Relaxed structures: R-3 CrCl3(0001) on C2/m MnPS3(001)

1 cell of CrCl3(0001) on 1 of MnPS3(001), with [11-20] along [1-10]; the film is strained by +1.3% and +1.3% in the plane and −1.4% along its normal. The learned potential PET-MAD placed the film on the substrate, for up to three pairs of terminations. DFT then relaxed up to 6 Å on each side of the interface, with the rest of the substrate held and the rest of the film rigid, and the same atoms of each slab alone.

The interface (24 Cl, 8 Cr, 6 Mn, 6 P and 18 S atoms), relaxed in r2SCAN+rVV10:
62
Lattice="3.0137 -5.2192 0 6.0274 0 0 0 0 53.76" pbc="T T F"
S 3.032 -3.523 7.374
S 6.046 -1.696 7.374
S 3.108 0 7.382
P 5.069 0 7.894
Mn 5.066 -3.475 8.991
Mn 2.052 -1.744 8.991
P 5.063 0 10.088
S 7.1 -3.523 10.608
S 4.086 -1.696 10.608
S 0.997 0 10.6
S 5.019 -3.523 13.871
S 2.006 -1.696 13.871
S 5.095 0 13.879
P 1.029 0 14.391
Mn 7.054 -3.475 15.488
Mn 4.04 -1.744 15.488
P 1.023 0 16.585
S 3.06 -3.523 17.105
S 6.074 -1.696 17.105
S 2.985 0 17.097
S 7.008 -3.519 20.364
S 3.994 -1.7 20.364
S 1.049 0.001 20.373
P 6.029 -5.218 20.884
Mn 3.013 -3.476 21.985
Mn 6.025 -1.744 21.985
P 3.013 -0.001 23.082
S 5.046 -3.521 23.608
S 2.031 -1.701 23.599
S 4.976 -0.002 23.597
Cl 2.803 -3.47 26.787
Cl 6.01 -1.617 26.787
Cl 2.998 -0.097 26.792
Cr 7.958 -5.209 28.11
Cr 1.927 -1.732 28.106
Cl 7.078 -3.466 29.426
Cl 3.871 -1.621 29.425
Cl 0.862 -0.101 29.426
Cl 5.999 -5.109 32.468
Cl 2.991 -3.566 32.468
Cl 5.831 -1.733 32.468
Cr 7.954 -5.209 33.779
Cr 4.941 -3.469 33.784
Cl 3.876 -5.112 35.094
Cl 6.896 -3.569 35.094
Cl 4.05 -1.727 35.094
Cl 5.831 -5.212 38.123
Cl 2.986 -3.369 38.123
Cl 6.005 -1.827 38.123
Cr 4.941 -3.469 39.433
Cr 1.927 -1.73 39.438
Cl 4.05 -5.206 40.748
Cl 6.89 -3.373 40.748
Cl 3.882 -1.83 40.748
Cl 2.818 -3.473 43.777
Cl 5.999 -1.63 43.777
Cl 2.991 -0.087 43.777
Cr 7.954 -5.209 45.092
Cr 1.927 -1.73 45.088
Cl 7.063 -3.466 46.403
Cl 3.876 -1.633 46.403
Cl 0.868 -0.09 46.403

The strained slab of R-3 CrCl3(0001) alone (24 Cl and 8 Cr atoms), relaxed in r2SCAN+rVV10:
32
Lattice="3.0137 -5.2192 0 6.0274 0 0 0 0 33.6" pbc="T T F"
Cl 2.8 -3.47 6.994
Cl 6.01 -1.614 6.994
Cl 2.998 -0.102 6.994
Cr 7.954 -5.208 8.316
Cr 1.927 -1.729 8.312
Cl 7.078 -3.465 9.632
Cl 3.87 -1.621 9.632
Cl 0.861 -0.102 9.632
Cl 5.999 -5.109 12.66
Cl 2.991 -3.566 12.66
Cl 5.832 -1.733 12.66
Cr 7.954 -5.209 13.97
Cr 4.941 -3.469 13.975
Cl 3.877 -5.112 15.286
Cl 6.896 -3.569 15.286
Cl 4.05 -1.726 15.286
Cl 5.832 -5.212 18.314
Cl 2.986 -3.369 18.314
Cl 6.005 -1.827 18.314
Cr 4.941 -3.469 19.625
Cr 1.927 -1.73 19.63
Cl 4.05 -5.206 20.94
Cl 6.89 -3.372 20.94
Cl 3.882 -1.83 20.94
Cl 2.818 -3.472 23.969
Cl 5.999 -1.629 23.969
Cl 2.991 -0.087 23.969
Cr 7.954 -5.209 25.284
Cr 1.927 -1.73 25.279
Cl 7.064 -3.466 26.594
Cl 3.877 -1.633 26.594
Cl 0.868 -0.09 26.594
